Relaxed structures: Sc2O3

In Sc2O3, a fraction x of the Sc atoms was replaced by In. Every composition used one cell of 20 atoms with 8 of these sites, and the atoms and the lattice relaxed.

Sc2O3 (Pnma), relaxed in vdW-DF2 (VASP):
{"group": "Pnma", "cell": {"a": 5.714, "b": 3.112, "c": 12.513}, "sites": [["O", "4c", 0.0288, 0.25, 0.6031], ["O", "4c", 0.1305, 0.25, 0.221], ["O", "4c", 0.1361, 0.75, 0.9361], ["Sc", "4c", 0.1948, 0.25, 0.8055], ["Sc", "4c", 0.2426, 0.75, 0.5513]]}

Sc7InO12 (Pm), relaxed in PBEsol (our DFT code):
{"group": "Pm", "cell": {"a": 5.581, "b": 3.05, "c": 12.193, "beta": 90.11}, "sites": [["In", "1a", 0.6843, 0, 0.6919], ["O", "1a", 0.0271, 0, 0.594], ["O", "1a", 0.134, 0, 0.2207], ["O", "1a", 0.3654, 0, 0.4306], ["O", "1a", 0.5169, 0, 0.9061], ["O", "1a", 0.6366, 0, 0.2784], ["O", "1a", 0.8641, 0, 0.0667], ["O", "1b", 0.134, 0.5, 0.9395], ["O", "1b", 0.3593, 0.5, 0.7216], ["O", "1b", 0.4726, 0.5, 0.1103], ["O", "1b", 0.6264, 0.5, 0.5582], ["O", "1b", 0.8687, 0.5, 0.7853], ["O", "1b", 0.9723, 0.5, 0.391], ["Sc", "1a", 0.189, 0, 0.8097], ["Sc", "1a", 0.2609, 0, 0.0525], ["Sc", "1a", 0.7609, 0, 0.446], ["Sc", "1b", 0.2394, 0.5, 0.5437], ["Sc", "1b", 0.3249, 0.5, 0.2989], ["Sc", "1b", 0.7392, 0.5, 0.9554], ["Sc", "1b", 0.8241, 0.5, 0.1995]]}

Sc7InO12 (Pm), relaxed in vdW-DF2 (VASP):
{"group": "Pm", "cell": {"a": 5.739, "b": 3.132, "c": 12.714, "beta": 90.26}, "sites": [["In", "1a", 0.7042, 0, 0.6878], ["O", "1a", 0.0303, 0, 0.5877], ["O", "1a", 0.1304, 0, 0.2212], ["O", "1a", 0.3664, 0, 0.4305], ["O", "1a", 0.5208, 0, 0.9098], ["O", "1a", 0.6343, 0, 0.2776], ["O", "1a", 0.8628, 0, 0.0658], ["O", "1b", 0.1347, 0.5, 0.9408], ["O", "1b", 0.3553, 0.5, 0.7232], ["O", "1b", 0.4668, 0.5, 0.1099], ["O", "1b", 0.6258, 0.5, 0.5587], ["O", "1b", 0.867, 0.5, 0.7856], ["O", "1b", 0.9681, 0.5, 0.3922], ["Sc", "1a", 0.2114, 0, 0.8149], ["Sc", "1a", 0.2585, 0, 0.0554], ["Sc", "1a", 0.7607, 0, 0.4433], ["Sc", "1b", 0.2433, 0.5, 0.5449], ["Sc", "1b", 0.3082, 0.5, 0.3019], ["Sc", "1b", 0.7448, 0.5, 0.953], ["Sc", "1b", 0.806, 0.5, 0.1957]]}

ScInO3 (Pmn21), unstable to distortion according to a learned potential, relaxed in r2SCAN (our DFT code):
{"group": "Pmn2_1", "cell": {"a": 3.099, "b": 5.646, "c": 12.683}, "sites": [["In", "2a", 0, 0.5065, 0.4484], ["In", "2a", 0, 0.9445, 0.8078], ["O", "2a", 0, 0.1195, 0.4383], ["O", "2a", 0, 0.2685, 0.9042], ["O", "2a", 0, 0.3837, 0.2738], ["O", "2a", 0, 0.6184, 0.0669], ["O", "2a", 0, 0.7806, 0.6013], ["O", "2a", 0, 0.8789, 0.2183], ["Sc", "2a", 0, 0.0101, 0.0525], ["Sc", "2a", 0, 0.4512, 0.6885]]}

ScInO3 (Pmn21), unstable to distortion according to a learned potential, relaxed in PBEsol (our DFT code):
{"group": "Pmn2_1", "cell": {"a": 3.093, "b": 5.622, "c": 12.662}, "sites": [["In", "2a", 0, 0.5069, 0.4479], ["In", "2a", 0, 0.9428, 0.8069], ["O", "2a", 0, 0.12, 0.439], ["O", "2a", 0, 0.2652, 0.9054], ["O", "2a", 0, 0.3836, 0.2734], ["O", "2a", 0, 0.618, 0.0673], ["O", "2a", 0, 0.7817, 0.6023], ["O", "2a", 0, 0.8763, 0.2177], ["Sc", "2a", 0, 0.0096, 0.0523], ["Sc", "2a", 0, 0.4512, 0.6876]]}

ScInO3 (Pmn21), unstable to distortion according to a learned potential, relaxed in vdW-DF2 (VASP):
{"group": "Pmn2_1", "cell": {"a": 3.21, "b": 5.919, "c": 13.223}, "sites": [["In", "2a", 0, 0.497, 0.4389], ["In", "2a", 0, 0.9792, 0.8133], ["O", "2a", 0, 0.1216, 0.4358], ["O", "2a", 0, 0.2679, 0.9189], ["O", "2a", 0, 0.408, 0.2703], ["O", "2a", 0, 0.6217, 0.0675], ["O", "2a", 0, 0.7971, 0.6018], ["O", "2a", 0, 0.8955, 0.2193], ["Sc", "2a", 0, 0.0037, 0.057], ["Sc", "2a", 0, 0.4923, 0.6773]]}

ScIn3O6 (Pmn21), unstable to distortion according to a learned potential, relaxed in PBEsol (our DFT code):
{"group": "Pmn2_1", "cell": {"a": 3.106, "b": 5.654, "c": 12.994}, "sites": [["In", "2a", 0, 0.5072, 0.4565], ["In", "2a", 0, 0.9601, 0.8156], ["In", "2a", 0, 0.9918, 0.0654], ["O", "2a", 0, 0.1147, 0.4374], ["O", "2a", 0, 0.331, 0.8744], ["O", "2a", 0, 0.3435, 0.2637], ["O", "2a", 0, 0.612, 0.0711], ["O", "2a", 0, 0.7678, 0.5887], ["O", "2a", 0, 0.8624, 0.225], ["Sc", "2a", 0, 0.4639, 0.7024]]}

ScIn3O6 (Pmn21), unstable to distortion according to a learned potential, relaxed in vdW-DF2 (VASP):
{"group": "Pmn2_1", "cell": {"a": 3.219, "b": 5.855, "c": 13.672}, "sites": [["In", "2a", 0, 0.4955, 0.4581], ["In", "2a", 0, 0.9887, 0.8235], ["In", "2a", 0, 0.9939, 0.0748], ["O", "2a", 0, 0.1109, 0.4317], ["O", "2a", 0, 0.34, 0.2538], ["O", "2a", 0, 0.3576, 0.8742], ["O", "2a", 0, 0.6223, 0.0691], ["O", "2a", 0, 0.7681, 0.5827], ["O", "2a", 0, 0.8603, 0.2283], ["Sc", "2a", 0, 0.4832, 0.7039]]}

In2O3 (Pnma), unstable to distortion according to a learned potential, relaxed in vdW-DF2 (VASP):
{"group": "Pnma", "cell": {"a": 5.994, "b": 3.334, "c": 13.816}, "sites": [["In", "4c", 0.2208, 0.25, 0.8221], ["In", "4c", 0.2361, 0.75, 0.564], ["O", "4c", 0.0168, 0.25, 0.5839], ["O", "4c", 0.1025, 0.75, 0.9271], ["O", "4c", 0.2009, 0.25, 0.2281]]}
